Relaxed surfaces of S4HgCd3 (P-43m)

Miller indices refer to the conventional cell with roughly a = 5.9 Å. A slab's termination, or an adsorbate's site, needn't be the most stable one. Unless it was free, the lattice is the bulk crystal's, which may come from another functional.

A (100) slab with Cd2Hg2S4 beyond the crystal's formula (Cd5Hg3S8), relaxed in r2SCAN+rVV10:
16
Lattice="5.8596 0 0 0 5.8596 0 0 0 26.0992" pbc="T T F"
Hg 0 0 8.385
S 1.64 1.64 8.584
S 4.22 4.22 8.584
Cd 2.93 0 10.099
Cd 0 2.93 10.099
S 4.39 1.47 11.573
S 1.47 4.39 11.573
Hg 0 0 13.05
Cd 2.93 2.93 13.05
S 1.47 1.47 14.526
S 4.39 4.39 14.526
Cd 2.93 0 16
Cd 0 2.93 16
S 4.22 1.64 17.515
S 1.64 4.22 17.515
Hg 0 0 17.714

A (100) slab with Hg2S4 beyond the crystal's formula (Cd12Hg6S20), relaxed in r2SCAN+rVV10:
38
Lattice="5.8596 0 0 0 11.7192 0 0 0 29.0505" pbc="T T F"
S 0.714 8.028 7.453
S 5.146 9.551 7.453
Cd 2.93 8.789 8.651
Hg 0.244 6.258 9.332
Hg 5.616 11.321 9.332
S 4.289 1.518 9.883
S 1.571 4.342 9.883
S 4.188 7.404 10.386
S 1.671 10.174 10.386
Cd 0 2.93 11.302
Cd 3.048 0.214 11.648
Cd 2.812 5.645 11.648
Cd 0 8.789 11.783
S 1.431 1.59 12.982
S 4.429 4.269 12.982
S 1.477 7.248 13.117
S 4.383 10.33 13.117
Hg 0 0.152 14.525
Cd 2.93 2.93 14.525
Hg 0 5.707 14.525
Cd 2.93 8.789 14.525
S 4.383 7.248 15.934
S 1.477 10.33 15.934
S 4.429 1.59 16.068
S 1.431 4.269 16.068
Cd 0 8.789 17.268
Cd 2.812 0.214 17.403
Cd 3.048 5.645 17.403
Cd 0 2.93 17.748
S 1.671 7.404 18.664
S 4.188 10.174 18.664
S 1.571 1.518 19.168
S 4.289 4.342 19.168
Hg 5.616 6.258 19.718
Hg 0.244 11.321 19.718
Cd 2.93 8.789 20.399
S 5.146 8.028 21.598
S 0.714 9.551 21.598
